Relaxed structures: Fm-3m TiN(100) on Fm-3m NdS(100)

9 cells of TiN(100) on 5 of NdS(100), with [01-1] along [01-3]; the film is strained by +1.0% and +1.0% in the plane and −0.2% along its normal. The learned potential PET-MAD placed the film on the substrate, for up to three pairs of terminations. DFT then relaxed up to 6 Å on each side of the interface, with the rest of the substrate held and the rest of the film rigid, and the same atoms of each slab alone.

The interface (54 N, 25 Nd, 25 S and 54 Ti atoms), relaxed in r2SCAN+rVV10:
158
Lattice="4.0555 8.111 0 -8.111 4.0555 0 0 0 40.32" pbc="T T F"
S -2.027 2.035 7.433
S -6.082 6.091 7.433
S -2.027 6.091 7.433
S 2.029 6.091 7.433
S -2.027 10.146 7.433
Nd 0 0.007 7.692
Nd -4.056 4.062 7.692
Nd 0 4.062 7.692
Nd -4.056 8.118 7.692
Nd 0 8.118 7.692
S 0 0.006 10.521
Nd -2.027 2.033 10.503
S -4.056 4.062 10.521
S 0 4.062 10.521
Nd -6.082 6.089 10.503
Nd -2.027 6.089 10.503
Nd 2.029 6.089 10.503
S -4.056 8.117 10.521
S 0 8.117 10.521
Nd -2.027 10.144 10.503
Nd 0 0 13.46
S -2.028 2.028 13.46
Nd -4.056 4.056 13.46
Nd 0 4.055 13.46
S -6.083 6.083 13.46
S -2.028 6.083 13.46
S 2.028 6.083 13.46
Nd -4.056 8.111 13.46
Nd 0 8.111 13.46
S -2.028 10.139 13.46
S 0 4.052 16.271
Nd -2.02 2.023 16.374
S -4.053 4.048 16.373
S -8.106 4.054 16.372
Nd -6.082 6.088 16.374
Nd -2.029 6.073 16.375
Nd 2.021 6.081 16.375
S -4.057 8.113 16.372
S -0.005 8.106 16.373
Nd -2.028 10.136 16.387
Nd 0.001 4.053 19.018
S -2.029 10.132 19.209
S -1.984 2.053 19.259
Nd -4.151 4.109 19.324
S -1.998 6.035 19.259
S 1.986 6.049 19.261
S -6.113 6.121 19.26
Nd -3.96 8.043 19.318
Nd 3.996 8.011 19.318
Nd 0.062 8.202 19.324
N -4.702 4.662 22
N 3.425 7.447 22.003
N -3.415 7.464 22.002
N 0.623 8.734 21.999
N 0.655 2.013 22.148
N -2.024 3.375 22.149
N 2.016 4.693 22.147
N -0.663 6.054 22.148
Ti -1.364 1.376 22.222
Ti -2.662 5.396 22.222
Ti -5.455 6.73 22.22
Ti 1.357 6.693 22.22
N -2.032 10.118 22.233
Ti -4.066 2.622 22.287
Ti -6.702 4.027 22.288
Ti -0.005 4.033 22.349
Ti -1.417 8.096 22.288
Ti -4.053 9.504 22.288
N -1.358 1.335 24.226
N -2.703 5.389 24.226
N -5.415 6.736 24.226
N 1.351 6.734 24.226
Ti 0.675 1.985 24.294
N -4.06 2.674 24.253
Ti -2.054 3.357 24.295
N -6.755 4.033 24.253
N -0.004 4.034 24.268
Ti -4.71 4.713 24.266
Ti 2.045 4.711 24.294
Ti -0.679 6.084 24.294
Ti -3.41 7.411 24.267
Ti 3.373 7.439 24.267
N -1.365 8.09 24.253
Ti 0.674 8.74 24.266
N -4.058 9.45 24.253
Ti -2.03 10.118 24.318
Ti -1.363 1.323 26.327
Ti -4.044 2.683 26.339
Ti -6.764 4.049 26.339
Ti -0.004 4.034 26.348
Ti -2.716 5.393 26.326
Ti -5.403 6.73 26.327
Ti 1.356 6.745 26.326
Ti -1.354 8.074 26.34
Ti -4.075 9.441 26.34
N 0.672 2.009 26.377
N -2.029 3.359 26.378
N -4.733 4.707 26.364
N 2.021 4.71 26.377
N -0.679 6.059 26.377
N -3.385 7.417 26.364
N 3.379 7.416 26.364
N 0.669 8.764 26.364
N -2.032 10.117 26.388
N -1.354 1.33 28.431
N -4.058 2.682 28.431
N -6.762 4.034 28.431
N -0.002 4.034 28.431
N -2.706 5.385 28.431
N -5.41 6.737 28.431
N 1.349 6.737 28.431
N -1.354 8.089 28.431
N -4.058 9.441 28.431
Ti 0.671 2.008 28.459
Ti -2.033 3.359 28.459
Ti -4.736 4.711 28.459
Ti 2.023 4.711 28.459
Ti -0.681 6.063 28.459
Ti -3.385 7.415 28.459
Ti 3.375 7.415 28.459
Ti 0.671 8.767 28.459
Ti -2.033 10.119 28.459
Ti -1.356 1.33 30.534
Ti -4.06 2.682 30.534
Ti -6.763 4.034 30.534
Ti -0.004 4.034 30.534
Ti -2.708 5.386 30.534
Ti -5.411 6.737 30.534
Ti 1.348 6.737 30.534
Ti -1.356 8.089 30.534
Ti -4.06 9.441 30.534
N 0.674 2.005 30.553
N -2.03 3.357 30.553
N -4.734 4.709 30.553
N 2.026 4.709 30.553
N -0.678 6.061 30.553
N -3.382 7.413 30.553
N 3.377 7.413 30.553
N 0.674 8.764 30.553
N -2.03 10.116 30.553
Ti 0.673 2.005 32.525
Ti -2.03 3.357 32.525
Ti -4.734 4.709 32.525
Ti 2.025 4.709 32.525
Ti -0.678 6.061 32.525
Ti -3.382 7.413 32.525
Ti 3.377 7.413 32.525
Ti 0.673 8.765 32.525
Ti -2.03 10.117 32.525
N -1.353 1.331 32.696
N -4.057 2.683 32.696
N -6.761 4.035 32.696
N -0.002 4.035 32.696
N -2.705 5.387 32.696
N -5.409 6.739 32.696
N 1.35 6.739 32.696
N -1.353 8.09 32.696
N -4.057 9.442 32.696

The strained slab of Fm-3m TiN(100) alone (54 N and 54 Ti atoms), relaxed in r2SCAN+rVV10:
108
Lattice="4.0555 8.111 0 -8.111 4.0555 0 0 0 24" pbc="T T F"
N 0.673 2.004 6.728
N -2.03 3.356 6.728
N -4.734 4.708 6.728
N 2.025 4.708 6.728
N -0.678 6.06 6.728
N -3.382 7.412 6.728
N 3.377 7.411 6.728
N 0.673 8.763 6.728
N -2.03 10.115 6.728
Ti -1.355 1.328 6.888
Ti -4.058 2.68 6.888
Ti -6.762 4.032 6.888
Ti -0.003 4.032 6.888
Ti -2.706 5.384 6.888
Ti -5.41 6.736 6.888
Ti 1.349 6.736 6.888
Ti -1.354 8.087 6.888
Ti -4.058 9.439 6.888
N -1.354 1.329 8.845
N -4.058 2.68 8.845
N -6.762 4.032 8.845
N -0.003 4.032 8.845
N -2.706 5.384 8.845
N -5.41 6.736 8.845
N 1.349 6.735 8.845
N -1.354 8.088 8.845
N -4.058 9.439 8.845
Ti 0.674 2.004 8.906
Ti -2.031 3.356 8.906
Ti -4.734 4.708 8.906
Ti 2.025 4.708 8.906
Ti -0.679 6.06 8.906
Ti -3.382 7.411 8.906
Ti 3.377 7.412 8.906
Ti 0.674 8.763 8.906
Ti -2.03 10.115 8.906
Ti -1.354 1.328 10.946
Ti -4.058 2.68 10.946
Ti -6.761 4.032 10.945
Ti -0.002 4.032 10.946
Ti -2.706 5.384 10.945
Ti -5.41 6.736 10.945
Ti 1.349 6.736 10.945
Ti -1.354 8.087 10.946
Ti -4.058 9.439 10.946
N 0.673 2.004 10.985
N -2.03 3.356 10.985
N -4.734 4.708 10.985
N 2.025 4.708 10.985
N -0.678 6.06 10.985
N -3.382 7.412 10.985
N 3.377 7.412 10.985
N 0.673 8.764 10.985
N -2.03 10.115 10.985
N -1.353 1.327 13.04
N -4.056 2.679 13.04
N -6.76 4.031 13.04
N -0.001 4.031 13.04
N -2.705 5.383 13.04
N -5.408 6.735 13.04
N 1.351 6.735 13.04
N -1.353 8.086 13.04
N -4.056 9.438 13.04
Ti 0.673 2.005 13.068
Ti -2.031 3.357 13.068
Ti -4.735 4.709 13.068
Ti 2.024 4.709 13.068
Ti -0.679 6.06 13.068
Ti -3.383 7.412 13.068
Ti 3.376 7.412 13.068
Ti 0.673 8.764 13.068
Ti -2.031 10.116 13.068
Ti -1.354 1.327 15.142
Ti -4.058 2.679 15.142
Ti -6.762 4.031 15.142
Ti -0.002 4.031 15.142
Ti -2.706 5.383 15.142
Ti -5.41 6.735 15.142
Ti 1.349 6.735 15.142
Ti -1.354 8.087 15.142
Ti -4.058 9.438 15.142
N 0.675 2.003 15.162
N -2.028 3.354 15.162
N -4.732 4.706 15.162
N 2.027 4.706 15.162
N -0.677 6.058 15.162
N -3.38 7.41 15.162
N 3.379 7.41 15.162
N 0.675 8.762 15.162
N -2.028 10.114 15.162
Ti 0.675 2.003 17.133
Ti -2.029 3.355 17.133
Ti -4.732 4.707 17.133
Ti 2.027 4.707 17.133
Ti -0.677 6.058 17.133
Ti -3.38 7.41 17.133
Ti 3.379 7.41 17.133
Ti 0.675 8.762 17.133
Ti -2.029 10.114 17.133
N -1.352 1.329 17.305
N -4.056 2.68 17.305
N -6.759 4.032 17.305
N 0 4.032 17.305
N -2.704 5.384 17.305
N -5.407 6.736 17.305
N 1.352 6.736 17.305
N -1.352 8.088 17.305
N -4.056 9.44 17.305
